Relaxed structures: CrCu on amorphous ZrO2

The learned potential PET-MAD made the oxide and the electrode by melting and quenching. DFT then relaxed the atoms toward forces of 0.1 eV/Å.

A periodic stack of oxide and electrode (Cr51Cu51O84Zr42), relaxed in r2SCAN:
228
Lattice="10.5 0 0 0 10.5 0 0 0 26.4258" pbc="T T T"
O 6.7 5.364 0.027
Zr 3.408 2.57 0.094
Zr 1.107 5.934 0.233
Zr 9.391 9.316 0.537
O 8.1 7.597 0.704
Zr 10.044 2.331 0.769
Zr 6.788 1.027 0.965
O 0.453 4.22 1.062
O 0.254 7.715 1.112
O 0.226 0.337 1.224
O 3.472 0.468 1.211
O 5.256 2.717 1.175
O 5.038 8.085 1.244
O 7.992 2.784 1.345
O 7.704 9.825 1.699
Zr 6.724 4.391 1.808
O 4.838 5.569 1.846
O 2.62 2.734 1.993
O 2.094 6.023 2.14
O 2.583 8.726 2.18
Zr 7.099 7.917 2.379
Zr 1.869 0.126 2.454
O 7.609 5.896 2.848
Zr 3.852 7.159 2.798
O 5.912 0.878 2.913
O 10.419 2.462 2.882
Zr 1.322 4.065 3.092
Zr 0.769 7.543 3.117
Zr 4.369 2.412 3.224
O 8.864 8.028 3.494
O 5.982 3.725 3.64
O 0.006 5.672 3.582
O 0.611 9.536 3.718
O 5.547 7.656 3.868
O 8.584 0.609 4.035
O 2.883 0.961 4.008
O 3.184 4.005 4.093
O 2.443 7.297 4.389
Zr 8.81 6.143 4.624
Zr 6.612 0.544 4.822
Zr 9.584 2.31 4.841
O 8.586 4.152 4.913
O 0.87 3.392 5.055
Zr 9.542 9.58 5.1
O 5.015 1.911 5.198
O 10.312 7.545 5.546
O 5.06 9.79 5.518
Zr 6.489 3.909 5.625
O 7.523 9.23 5.582
O 6.98 6.085 5.723
Zr 3.461 0.492 5.92
O 7.551 2.084 5.868
O 10.196 0.766 6.045
Zr 5.817 7.833 5.998
Zr 2.689 3.862 6.092
O 4.682 4.372 6.335
Zr 2.078 7.481 6.403
O 4.069 7.32 6.609
O 2.269 9.522 6.6
O 1.843 5.504 6.853
O 2.724 2.054 6.974
Cu 9.603 7.809 7.5
Cu 7.655 9.364 7.685
Cu 7.483 1.477 7.808
Cu 9.677 0.183 7.917
Cu 5.019 4.092 8.218
Cu 5.55 0.131 8.345
Cu 3.159 9.722 8.438
Cu 7.469 3.73 8.518
Cu 7.455 6.355 8.5
Cu 2.53 5.301 8.679
Cu 3.589 1.744 8.819
Cu 1.065 1.328 8.889
Cu 0.777 8.994 8.871
Cu 0.462 3.897 9.294
Cu 4.857 6.282 9.342
Cu 6.186 8.39 9.318
Cr 0.214 6.524 9.406
Cr 9.176 2.13 9.786
Cu 2.825 7.648 9.823
Cr 8.735 8.213 9.755
Cr 5.986 2.262 9.903
Cr 7.805 0.239 10.005
Cu 8.788 4.866 10.01
Cr 3.725 3.948 10.329
Cu 4.585 9.844 10.343
Cr 9.89 0.045 10.416
Cr 6.107 4.544 10.489
Cu 2.168 10.362 10.573
Cr 1.832 2.584 10.847
Cr 7.293 6.87 10.949
Cr 1.69 5.496 10.961
Cr 0.642 7.812 11.012
Cr 3.833 1.643 11.268
Cu 4.916 7.545 11.42
Cr 7.902 2.688 11.53
Cr 9.629 6.458 11.673
Cr 6.016 1.083 11.798
Cr 10.377 4.153 11.883
Cr 8.97 8.903 11.929
Cr 6.738 9.083 11.936
Cr 3.623 5.507 11.95
Cu 10.383 1.698 12.109
Cr 5.328 3.534 12.201
Cu 2.737 7.989 12.306
Cr 7.846 4.855 12.412
Cu 0.825 9.748 12.416
Cr 2.451 3.514 12.586
Cr 4.298 9.908 12.736
Cr 8.101 0.604 12.834
Cu 2.151 0.936 13.234
Cr 5.854 5.645 13.152
Cr 1.335 6.126 13.224
Cr 7.928 7.057 13.451
Cu 4.381 1.795 13.63
Cr 10.246 7.928 13.763
Cr 8.804 2.753 13.885
Cr 9.983 5.21 13.889
Cr 5.322 8.254 13.924
Cr 6.018 0.102 13.994
Cr 6.72 2.725 13.998
Cr 10.059 0.299 14.156
Cu 0.657 2.694 14.269
Cu 4.142 4.161 14.331
Cu 3.573 6.508 14.322
Cr 7.887 9.046 14.384
Cr 1.943 8.776 14.531
Cr 7.707 5.012 14.859
Cu 1.785 4.564 15.121
Cu 2.821 2.237 15.197
Cu 3.751 10.293 15.217
Cr 1.246 7.054 15.529
Cr 7.979 0.641 15.595
Cr 6.513 7.186 15.645
Cu 9.123 6.839 15.689
Cr 10.148 9.243 15.673
Cr 1.214 0.418 15.839
Cr 5.769 5.021 15.852
Cu 5.482 1.651 15.964
Cu 9.832 4.16 16.043
Cr 9.843 1.65 16.218
Cu 3.976 7.894 16.218
Cu 5.87 9.56 16.191
Cr 7.642 3.053 16.321
Cu 3.191 5.646 16.652
Cu 4.001 3.444 16.861
Cu 8.053 8.826 16.938
Cu 1.502 2.927 17.012
Cu 3.402 1.092 17.292
Cr 1.71 8.911 17.293
Cu 0.788 5.341 17.419
Cu 7.724 5.714 17.408
Cr 6.297 3.462 17.632
Cu 10.114 7.544 17.734
Cu 9.914 10.059 17.895
Cr 5.205 6.333 17.971
Cu 5.777 0.549 18.076
Cr 2.12 7.336 18.147
Cr 6.099 7.971 18.149
Cu 3.973 9.37 18.074
Cu 8.222 1.28 18.165
Cu 9.982 3.103 18.244
Cu 1.345 0.78 18.436
O 6.672 3.259 19.438
O 4.91 5.391 19.711
O 6.975 8.279 19.871
O 5.609 0.427 20.017
O 8.631 5.297 19.95
O 1.532 7.14 20.095
O 8.246 1.269 20.237
Zr 0.209 5.496 20.211
O 3.444 2.202 20.317
O 10.409 3.324 20.291
Zr 6.824 6.255 20.277
Zr 0.937 9.154 20.53
O 1.453 0.625 20.631
Zr 5.025 3.401 20.599
O 2.106 4.679 20.599
Zr 8.338 3.253 20.71
Zr 3.444 6.399 20.887
Zr 7.278 10.159 20.871
Zr 3.824 0.144 20.978
O 9.407 9.208 21.046
O 3.049 8.855 21.075
Zr 1.685 2.706 21.192
O 6.765 4.512 21.604
O 5.351 6.996 21.607
O 4.134 4.456 22.117
O 10.255 5.675 22.15
O 5.664 2.275 22.234
O 5.485 9.954 22.396
O 8.901 3.048 22.697
O 0.827 8.66 22.729
O 3.122 0.985 22.763
O 7.921 0.156 22.867
O 3.035 6.663 22.86
Zr 9.336 9.171 23.109
O 1.486 3.297 23.157
O 7.618 7.898 23.223
Zr 5.528 8.029 23.292
Zr 6.127 4.061 23.515
O 10.307 0.474 23.786
Zr 5.114 1.075 23.901
Zr 3.019 4.685 23.856
Zr 9.916 4.683 23.874
O 7.852 5.151 23.996
Zr 2.094 7.917 24.141
Zr 8.633 1.658 24.19
O 3.916 8.928 24.216
Zr 1.711 0.889 24.35
O 4.964 5.581 24.283
O 4.282 3.057 24.443
O 1.362 5.842 24.53
O 6.719 2.299 24.589
O 9.322 8.573 25.1
O 9.672 3.071 25.222
Zr 7.922 6.835 25.242
O 3.603 0.872 25.262
O 5.963 7.645 25.271
O 1.76 9.618 25.347
O 9.721 5.871 25.59
O 5.768 0.056 25.915
O 1.468 2.1 25.935
O 3.107 4.664 26.075
O 2.962 7.341 26.064
O 8.644 0.773 26.18
Zr 4.793 6.212 26.302
Zr 3.88 9.443 26.353

A periodic stack of oxide and electrode (Cr51Cu51O84Zr42), relaxed in r2SCAN:
228
Lattice="10.5 0 0 0 10.5 0 0 0 26.3873" pbc="T T T"
Zr 6.901 5.378 0.216
Zr 2.051 3.005 0.33
O 5.836 9.564 0.322
Zr 7.14 0.834 0.422
O 2.98 1.131 0.571
Zr 9.374 3.184 0.687
O 0.565 4.552 0.961
O 2.926 6.311 1.204
O 0.112 7.141 1.418
Zr 9.064 8.681 1.444
O 0.326 1.992 1.483
O 7.717 2.598 1.662
O 8.59 4.979 1.664
Zr 1.999 8.323 1.69
O 5.857 4.929 1.946
O 5.669 1.051 1.994
O 3.321 3.302 1.957
O 0.389 9.585 2.076
O 8.39 0.048 2.233
O 3.363 9.698 2.458
Zr 3.77 1.287 2.581
O 8.008 7.62 2.676
Zr 3.627 5.194 2.796
Zr 10.406 5.579 2.86
Zr 10.469 0.792 3.133
Zr 7.299 4.194 3.199
O 2.315 7.571 3.523
O 5.987 9.389 3.62
O 1.873 1.382 3.666
O 1.66 4.902 3.691
O 4.693 6.661 3.725
Zr 7.044 0.697 3.758
O 6.182 2.727 3.956
O 8.917 1.759 4.1
O 9.231 4.487 4.114
Zr 4.161 8.678 4.176
O 10.236 6.968 4.392
Zr 7.183 7.943 4.489
O 4.221 0.767 4.594
O 3.988 4.133 4.673
O 7.043 5.722 4.746
O 8.193 9.678 4.838
O 0.312 10.312 5.061
Zr 1.496 7.286 5.452
Zr 2.16 0.604 5.59
O 2.744 9.123 5.561
Zr 1.978 3.988 5.656
O 5.468 7.884 5.707
O 6.938 1.33 5.836
Zr 5.164 2.404 5.773
O 0.534 2.531 5.827
Zr 5.052 5.836 5.762
Zr 9.023 5.628 5.945
Zr 8.983 2.142 6.106
O 3.013 6.101 6.05
O 0.537 5.394 6.232
O 8.345 7.528 6.28
O 3.104 2.347 6.41
Zr 9.489 9.287 6.385
O 8.262 3.882 6.714
O 5.669 4.104 6.673
O 0.564 8.14 7.017
O 9.24 0.574 7.386
Cr 6.897 4.602 8.103
Cu 5.372 0.112 8.161
Cu 0.843 5.237 8.209
Cu 3.111 6.273 8.209
Cu 2.965 1.176 8.255
Cu 5.525 6.938 8.36
Cu 2.824 3.647 8.484
Cu 8.354 7.463 8.452
Cr 0.293 0.543 8.655
Cu 5.113 2.518 8.915
Cr 0.663 8.403 8.947
Cu 9.095 5.049 8.975
Cu 4.014 8.744 9.052
Cr 8.729 10.038 9.1
Cu 4.691 4.935 9.598
Cu 6.883 1.036 9.742
Cr 1.996 10.032 9.783
Cr 7.081 3.608 9.869
Cr 6.553 8.834 9.877
Cu 9.151 2.064 10.05
Cr 7.064 6.07 10.011
Cu 1.365 2.177 10.064
Cu 4.316 0.639 10.267
Cr 1.96 4.996 10.251
Cr 10.233 6.777 10.275
Cr 2.342 7.356 10.364
Cr 10.42 0.047 10.714
Cr 10.292 4.02 10.852
Cu 4.878 7.204 10.934
Cr 8.861 8.45 10.888
Cr 3.673 2.982 11.005
Cr 6.083 9.689 11.404
Cr 6.154 4.637 11.641
Cr 8.781 5.413 11.566
Cr 3.424 9.205 11.577
Cu 8.185 0.566 11.837
Cu 5.973 1.986 11.758
Cr 3.418 5.437 11.775
Cr 0.919 8.601 11.764
Cr 2.039 0.808 12.123
Cr 8.229 3.243 12.175
Cr 1.777 3.536 12.175
Cu 6.86 7.112 12.196
Cr 0.93 6.06 12.271
Cr 10.38 1.815 12.647
Cr 4.032 0.667 12.799
Cr 4.136 3.44 12.985
Cr 9.303 7.061 13.005
Cr 3.077 7.468 13.014
Cu 7.752 9.06 13.23
Cr 10.132 9.892 13.215
Cr 10.356 4.221 13.511
Cu 5.051 5.76 13.549
Cu 5.222 8.599 13.493
Cu 6.414 0.525 13.801
Cu 6.389 3.175 13.894
Cr 2.231 9.868 13.916
Cr 8.684 2.03 13.954
Cu 0.833 7.797 14.042
Cr 2.212 2.432 14.089
Cr 8.232 4.881 14.106
Cr 2.308 5.558 14.119
Cr 7.08 6.944 14.687
Cr 0.52 1.284 14.948
Cu 4.646 1.818 14.973
Cu 8.435 10.35 15.135
Cr 0.125 5.783 15.175
Cr 8.948 7.812 15.159
Cr 4.381 7.081 15.437
Cu 4.35 9.92 15.368
Cu 3.849 4.199 15.468
Cr 0.269 9.684 15.483
Cu 6.08 4.938 15.635
Cr 2.514 8.056 15.644
Cr 9.771 3.389 15.78
Cu 6.479 9.028 15.751
Cr 1.409 3.978 15.886
Cu 7.414 3.031 16.139
Cu 6.504 0.849 16.281
Cr 8.598 5.473 16.353
Cu 2.872 2.053 16.525
Cr 2.519 6.149 16.639
Cu 2.37 10.312 16.69
Cr 6.901 6.95 16.877
Cu 8.951 1.239 16.975
Cu 5.099 2.982 17.121
Cu 10.415 7.327 17.107
Cu 8.645 9.118 17.288
Cu 0.665 2.22 17.539
Cu 4.719 5.697 17.551
Cu 4.324 8.269 17.566
Cu 4.538 0.564 17.707
Cr 0.252 4.81 17.824
Cu 0.288 10.299 17.878
Cu 2.889 3.887 18.019
Cu 6.829 4.591 17.966
Cu 1.812 8.352 18.01
Cr 9.122 3.576 18.158
Cu 6.925 2.004 18.355
Cu 8.586 6.117 18.698
Cu 2.341 1.132 18.83
O 8.021 8.648 19.203
O 4.678 9.524 19.203
Cu 9.711 1.352 19.336
O 0.945 5.239 19.542
Zr 2.69 6.205 19.646
O 5.915 2.372 19.996
O 3.421 4.338 20.001
O 1.497 8.041 20.026
Zr 9.922 8.458 19.99
O 8.771 3.051 20.163
Zr 6.353 9.059 20.229
O 9.214 6.439 20.6
Zr 3.05 9.347 20.596
O 9.816 10.392 20.63
Zr 10.075 4.531 20.8
O 2.891 1.007 20.909
Zr 4.148 2.763 20.86
O 3.813 7.326 20.977
O 7.126 0.015 21.398
O 6.579 7.469 21.421
Zr 7.123 3 21.501
O 4.762 9.453 21.864
O 5.59 4.248 22.009
O 1.416 5.924 22.239
O 9.62 8.383 22.223
O 1.739 9.538 22.287
O 0.364 3.426 22.426
O 8.414 4.508 22.392
Zr 8.269 6.606 22.539
Zr 9.004 10.413 22.48
O 5.422 1.967 22.583
O 3.049 2.993 22.722
Zr 1.936 0.991 22.83
Zr 4.863 7.339 22.772
O 8.084 1.846 22.914
Zr 5.864 0.102 23.192
O 10.475 0.951 23.423
Zr 1.01 7.71 23.383
Zr 1.856 4.451 23.528
O 4.138 5.542 23.788
O 9.815 6.336 23.811
O 6.758 6.855 23.839
O 3.007 7.72 23.816
O 7.584 9.61 23.779
Zr 9.425 2.955 23.971
Zr 4.921 3.568 23.978
O 3.312 0.522 24.119
O 5.14 8.925 24.314
O 0.773 3.091 24.999
O 1.638 5.802 25.072
O 5.754 1.085 25.172
O 0.399 8.099 25.243
O 3.329 3.686 25.334
O 6.292 4.043 25.285
Zr 6.882 8.387 25.375
O 8.985 4.494 25.46
Zr 3.496 6.677 25.589
O 8.66 1.895 25.663
Zr 10.238 6.211 25.861
Zr 4.108 10.292 25.858
O 5.498 6.754 26.152
O 8.254 7.056 26.321
O 3.057 8.586 26.334
O 8.287 9.672 26.257

A periodic stack of oxide and electrode (Cr51Cu51O84Zr42), relaxed in r2SCAN:
228
Lattice="10.5 0 0 0 10.5 0 0 0 26.5389" pbc="T T T"
Zr 7.174 9.673 0.192
O 2.476 2.317 0.275
Zr 3.518 4.246 0.279
O 5.137 5.596 0.306
Zr 7.001 2.334 0.406
O 9.034 3.357 0.434
O 4.965 2.697 0.645
O 1.186 8.313 0.848
O 9.15 9.02 1.032
O 0.411 0.941 1.068
O 5.644 0.394 1.213
O 8.149 0.797 1.227
O 2.387 5.786 1.181
O 7.437 6.246 1.238
O 2.977 0.008 1.599
O 10.217 6.01 1.759
Zr 5.442 6.943 1.807
O 0.787 3.498 1.905
O 6.729 8.577 2.049
O 4.05 8.321 2.099
O 7.078 3.292 2.256
Zr 2.068 1.822 2.399
Zr 9.184 3.959 2.443
O 3.409 3.846 2.514
Zr 8.697 7.377 2.472
Zr 9.535 0.224 2.596
Zr 1.983 8.83 2.639
Zr 4.908 10.101 3.027
Zr 1.752 5.083 3.085
Zr 5.28 2.903 3.203
O 3.876 1.447 3.32
O 10.254 8.7 3.315
O 1.138 0.223 3.366
O 9.501 2.185 3.463
O 8.262 5.433 3.459
O 5.432 6.286 3.651
O 1.94 7.055 3.696
O 6.199 1.138 3.92
O 10.482 4.542 4.238
O 3.266 9.576 4.206
O 8.539 10.346 4.309
O 8.237 7.601 4.537
O 1.778 2.426 4.551
O 5.804 9.207 4.815
O 5.221 3.599 5.054
O 2.517 5.051 5.091
Zr 2.136 0.344 5.335
Zr 8.962 5.707 5.31
Zr 5.865 7.237 5.293
Zr 10.332 2.642 5.423
Zr 9.789 8.979 5.416
Zr 7.007 0.189 5.528
O 0.069 0.663 5.842
Zr 2.084 7.025 5.788
O 1.383 8.966 5.847
O 10.436 6.931 5.912
O 8.674 3.809 6.12
O 7.006 5.821 6.218
O 4.092 7.178 6.214
Zr 2.969 3.449 6.284
O 3.436 1.429 6.439
Zr 6.503 3.836 6.607
O 8.136 9.301 6.575
O 7.017 1.809 6.8
O 1.083 3.245 6.938
O 4.577 3.928 7.558
Cu 3.688 6.885 8.17
Cu 4.271 1.038 8.253
Cu 8.126 8.675 8.358
Cu 9.079 4.766 8.613
Cu 4.105 9.222 8.637
Cr 6.814 1.958 8.7
Cu 1.378 5.927 8.723
Cu 0.017 9.547 8.828
Cu 0.788 3.508 8.938
Cu 2.238 0.117 9.094
Cu 8.68 0.483 9.182
Cr 5.331 3.096 9.15
Cu 3.277 4.642 9.266
Cu 9.968 7.236 9.262
Cu 5.942 7.901 9.295
Cu 5.488 5.615 9.377
Cu 1.927 8.235 9.422
Cu 6.348 10.269 9.608
Cu 7.754 6.489 9.844
Cu 9.033 2.734 9.954
Cu 0.383 1.152 10.095
Cu 2.742 2.407 10.057
Cr 7.111 4.127 10.42
Cu 3.625 6.795 10.574
Cu 8.347 9.096 10.62
Cr 10.081 5.078 10.785
Cr 4.67 1.108 10.864
Cu 4.616 9.072 10.94
Cr 1.091 6.568 11.175
Cu 0.305 9.352 11.212
Cr 6.829 2.079 11.319
Cr 4.654 3.438 11.401
Cr 0.723 3.048 11.499
Cr 2.308 4.574 11.506
Cr 2.334 0.442 11.551
Cr 8.878 0.811 11.64
Cr 9.261 7.23 11.741
Cr 5.384 5.525 11.815
Cu 6.721 7.738 11.784
Cu 2.506 8.518 11.945
Cu 6.541 10.207 12.108
Cr 7.939 5.466 12.186
Cr 9.006 3.283 12.499
Cr 2.753 2.035 12.878
Cu 4.524 7.735 12.957
Cr 4.125 10.283 13.017
Cr 0.045 1.428 13.061
Cr 6.758 3.657 13.122
Cr 2.669 6.016 13.178
Cr 0.577 7.696 13.15
Cr 9.269 9.529 13.236
Cr 10.38 5.327 13.258
Cr 5.255 1.772 13.355
Cr 4.075 4.193 13.532
Cr 1.368 10.2 13.589
Cr 7.873 1.136 13.704
Cr 6.121 6.085 13.669
Cr 1.235 3.761 13.82
Cr 8.613 7.161 13.931
Cu 6.823 8.772 14.002
Cu 2.583 8.375 14.511
Cr 9.212 2.79 14.812
Cr 8.018 4.849 14.758
Cr 5.904 0.417 14.89
Cr 3.515 0.4 15.036
Cr 9.848 0.339 15.092
Cr 1.331 6.216 15.136
Cu 4.029 6.513 15.199
Cu 4.815 8.711 15.184
Cr 1.411 2.031 15.27
Cr 0.052 8.374 15.308
Cr 3.879 2.512 15.407
Cu 6.567 2.7 15.512
Cr 2.724 4.504 15.633
Cu 5.435 4.73 15.613
Cu 6.812 7.014 15.82
Cr 9.356 6.429 15.88
Cr 8.562 9.101 15.86
Cr 0.135 4.321 16.15
Cu 1.513 10.052 16.209
Cu 7.955 1.04 16.515
Cr 10.474 2.105 16.944
Cr 2.337 7.429 16.858
Cu 6.295 9.343 16.887
Cr 8.368 3.705 17.017
Cu 5.313 1.055 17.143
Cu 3.841 9.503 17.299
Cu 2.794 1.271 17.378
Cr 7.065 5.011 17.426
Cu 5.005 7.345 17.379
Cu 2.014 3.442 17.737
Cr 4.883 3.478 17.678
Cu 9.967 10.383 17.67
Cr 3.87 5.135 17.805
Cr 1.394 5.936 17.834
Cu 10.361 8.017 17.767
Cu 7.838 7.592 17.894
Cu 9.337 5.758 18.147
Cu 1.715 9.804 18.488
Cu 7.743 10.106 18.515
Cu 10.289 3.706 18.777
O 6.308 4.109 18.991
Cu 0.824 1.584 19.166
O 4.693 1.894 19.496
Zr 3.183 7.514 19.642
O 4.03 5.587 19.681
O 1.387 6.453 19.68
Zr 4.791 10.373 20.083
O 2.541 9.537 20.235
O 6.803 10.128 20.247
Zr 7.561 5.245 20.268
Zr 4.686 3.758 20.357
O 9.976 8.558 20.407
O 4.737 8.273 20.752
O 9.455 4.888 20.858
O 7.045 7.028 21.011
O 1.303 1.596 21.203
Zr 8.097 8.903 21.23
Zr 0.143 6.699 21.278
Zr 0.799 9.96 21.267
O 6.287 4.281 21.588
Zr 0.228 3.335 21.794
O 4.437 0.441 21.965
O 1.407 8.006 22.204
O 3.977 3.254 22.251
O 1.081 5.17 22.277
O 9.29 10.362 22.255
Zr 5.408 7.257 22.491
O 9.116 7.36 22.53
O 3.898 6.007 22.571
Zr 2.819 1.564 22.827
O 9.271 2.751 22.882
O 6.928 9.02 23.008
O 6.649 1.791 23.15
O 1.728 10.349 23.053
O 1.58 3.022 23.451
Zr 5.78 3.711 23.538
O 4.284 8.659 23.485
Zr 2.563 4.957 23.71
Zr 8.603 1.095 23.769
Zr 5.545 10.479 23.775
O 6.397 5.815 23.853
Zr 2.339 8.558 24.019
Zr 8.802 7.851 24.412
O 4.05 1.29 24.45
O 4.092 4.115 24.792
O 2.339 6.653 24.865
O 0.301 8.139 24.976
O 10.26 1.343 25.092
O 8.86 9.778 25.081
O 6.888 3.69 25.329
O 7.037 0.887 25.369
O 9.21 6.137 25.495
O 7.132 7.815 25.643
O 5.195 9.714 25.64
O 2.219 9.96 25.556
O 1.377 4.493 25.715
Zr 7.138 5.697 25.855
Zr 0.208 9.909 26.152
Zr 0.409 2.778 26.344
Zr 3.937 0.631 26.476
Zr 0.774 6.491 26.452

A periodic stack of oxide and electrode (Cr51Cu51O84Zr42), relaxed in r2SCAN:
228
Lattice="10.5 0 0 0 10.5 0 0 0 25.949" pbc="T T T"
O 5.838 3.664 0.042
Zr 7.481 5.1 0.106
Zr 6.99 8.485 0.11
O 8.375 2.904 0.184
Zr 6.588 1.66 0.299
O 7.799 10.327 0.309
Zr 3.982 5.708 0.483
O 1.972 5.867 0.591
O 10.155 1.117 1.015
O 8.152 7.055 1.103
O 0.324 3.601 1.215
O 3.668 7.717 1.283
O 2.348 10.391 1.3
O 10.287 8.867 1.355
O 5.074 1.234 1.657
O 3.28 3.959 1.689
O 0.04 6.342 1.992
O 5.95 8.834 1.978
O 7.885 4.482 2.067
O 5.296 5.903 2.135
O 7.467 1.641 2.272
Zr 9.156 2.788 2.254
Zr 1.466 4.903 2.406
Zr 0.752 0.009 2.455
Zr 3.807 2.279 2.789
Zr 9.382 7.66 3.015
Zr 4.549 7.683 3.148
Zr 6.57 10.474 3.099
O 2.068 1.377 3.44
O 8.362 9.465 3.359
Zr 6.576 5.038 3.459
O 9.971 1.361 3.61
O 2.746 6.326 3.601
O 10.288 3.964 3.725
O 5.136 3.55 3.839
O 0.341 9.082 3.997
O 7.891 6.565 4.066
O 4.912 0.965 4.276
O 2.417 3.745 4.272
O 3.261 8.802 4.454
O 5.845 8.927 4.497
O 10.439 6.565 4.699
Zr 0.828 2.491 4.833
O 7.639 3.794 4.785
O 5.326 6.315 4.756
O 7.483 0.861 4.902
Zr 1.671 7.614 5.122
Zr 9.224 10.383 5.13
Zr 3.722 4.977 5.253
Zr 6.125 2.38 5.439
Zr 9.21 5.043 5.475
O 0.412 0.814 5.845
Zr 4.549 9.884 5.808
Zr 6.925 7.461 5.89
O 8.565 8.661 6.07
O 2.665 6.27 6.256
O 10.215 3.515 6.397
O 5.002 3.857 6.418
O 7.846 5.901 6.637
O 5.407 0.968 6.805
O 5.543 8.54 6.987
Cu 0.564 0.346 7.697
Cu 1.538 8.461 7.827
Cr 9.523 8.807 7.769
Cu 3.786 3.751 7.94
Cu 1.079 3.946 7.883
Cu 7.096 1.538 7.987
Cr 9.5 2.445 8.135
Cu 4.135 7.933 8.299
Cu 2.417 1.76 8.546
Cu 6.299 3.86 8.508
Cu 6.762 9.38 8.469
Cu 2.398 6.123 8.616
Cu 10.47 6.34 8.621
Cu 4.704 0.757 8.661
Cr 8.924 0.309 9.132
Cr 8.952 8.184 9.381
Cu 2.854 9.792 9.366
Cu 8.072 5.536 9.536
Cu 4.544 5.47 9.677
Cr 8.391 2.975 9.834
Cu 2.35 3.939 9.812
Cu 6.245 7.249 9.759
Cr 0.394 2.068 9.969
Cr 0.478 10.242 10.009
Cr 4.406 2.721 10.239
Cr 10.288 4.267 10.175
Cu 1.236 7.912 10.189
Cu 6.538 1.355 10.361
Cu 3.602 7.562 10.595
Cu 7.326 9.562 10.734
Cr 6.085 3.939 10.91
Cu 4.588 0.032 10.992
Cu 9.936 6.586 11.024
Cr 2.503 1.264 11.072
Cu 1.937 5.829 11.268
Cr 8.951 0.781 11.391
Cr 9.884 9.144 11.537
Cu 7.781 7.435 11.723
Cu 5.455 8.525 11.736
Cu 8.224 4.886 11.891
Cr 9.873 2.917 11.953
Cr 4.012 4.527 12.027
Cu 5.825 6.118 12.036
Cr 2.203 9.432 12.027
Cr 1.892 3.275 12.109
Cr 4.701 2.225 12.301
Cu 7.446 2.528 12.331
Cr 0.782 0.897 12.411
Cu 0.047 5.064 12.739
Cr 6.5 0.344 12.793
Cr 3.567 7.429 13.136
Cr 1.137 7.452 13.128
Cr 7.993 9.604 13.327
Cr 9.515 7.334 13.425
Cr 4.246 9.822 13.522
Cr 9.218 1.202 13.602
Cr 2.721 1.177 13.67
Cr 6.05 3.937 13.702
Cr 2.242 5.301 13.775
Cu 6.156 7.827 13.845
Cu 0.011 9.568 13.806
Cu 8.866 3.706 14.033
Cu 7.609 5.911 14.016
Cr 3.505 3.496 14.18
Cr 0.851 2.972 14.251
Cr 4.618 5.746 14.283
Cr 4.948 1.539 14.628
Cr 2.168 9.144 14.687
Cr 7.104 1.641 14.806
Cr 10.348 5.93 15.046
Cr 6.03 9.888 15.209
Cr 1.11 0.909 15.33
Cu 8.166 8.072 15.33
Cr 2.394 6.844 15.564
Cr 4.406 8.169 15.596
Cr 0.303 7.968 15.73
Cu 9.269 10.215 15.65
Cr 5.346 3.687 15.81
Cr 1.566 4.352 15.886
Cu 7.734 4.368 15.922
Cr 3.488 10.385 15.917
Cu 9.253 2.123 16.013
Cu 6.288 6.428 15.957
Cr 2.935 2.428 16.155
Cr 3.783 5.206 16.327
Cr 5.247 1.156 16.922
Cu 8.715 6.386 16.935
Cu 9.875 4.216 16.971
Cu 7.549 0.219 17.119
Cu 6.872 8.297 17.315
Cr 1.006 9.875 17.315
Cu 7.114 2.624 17.424
Cu 0.725 2.235 17.53
Cu 0.742 6.191 17.529
Cr 2.481 8.466 17.462
Cu 9.161 8.75 17.603
Cr 5.108 9.852 17.729
Cr 2.691 0.702 17.841
Cu 6.22 4.977 17.783
Cu 4.735 7.059 17.811
Cu 4.596 3.193 18.168
Cu 2.291 4.067 18.19
O 10.496 9.592 19.061
O 2.406 7.868 19.435
O 10.44 2.461 19.477
O 7.164 5.476 19.467
O 0.007 6.228 19.621
O 2.747 0.687 19.749
O 5.508 10.089 19.671
O 4.892 7.478 19.798
Zr 7.487 10.365 19.822
O 4.728 3.947 20.147
Zr 6.806 3.594 20.223
O 2.182 4.287 20.233
Zr 0.593 0.764 20.261
O 7.668 1.79 20.3
Zr 0.065 4.33 20.26
Zr 3.712 5.838 20.303
Zr 0.507 8.037 20.272
Zr 3.73 9.357 20.414
Zr 6.783 7.019 20.527
O 8.157 8.537 20.571
Zr 3.394 2.428 20.735
O 8.639 4.162 21.16
O 9.383 0.271 21.284
O 1.818 9.402 21.425
O 1.553 1.913 21.737
O 5.341 5.963 21.76
O 4.125 0.896 21.944
O 2.642 6.574 21.948
O 6.366 2.965 22.12
O 6.908 10.35 22.064
O 0.338 4.814 22.242
O 10.409 8.084 22.289
O 4.563 8.661 22.277
O 7.854 6.745 22.359
Zr 8.079 1.587 22.493
O 3.499 3.436 22.591
Zr 8.51 8.856 22.737
Zr 8.847 5.037 23.03
Zr 1.941 8.271 23.224
Zr 2.089 4.978 23.283
Zr 5.232 10.403 23.435
O 9.219 2.962 23.549
Zr 5.233 6.991 23.55
Zr 2.425 1.6 23.596
O 8.931 0.073 23.778
Zr 5.319 3.425 23.83
O 6.606 8.561 23.91
O 2.968 10.082 23.949
O 7.038 4.763 24.003
O 6.656 1.518 24.154
O 1.129 6.488 24.163
O 4.107 5.141 24.366
O 4.225 1.816 24.533
O 1.59 3.416 24.474
O 3.563 7.614 24.533
O 0.707 1.03 24.633
O 9.041 8.222 24.87
O 9.386 5.332 25.136
O 1.133 8.772 25.15
Zr 10.342 2.762 25.316
O 5.166 9.873 25.496
Zr 9.894 10.075 25.505
O 5.94 6.612 25.58
Zr 0.073 6.982 25.923
Zr 3.283 9.265 25.935
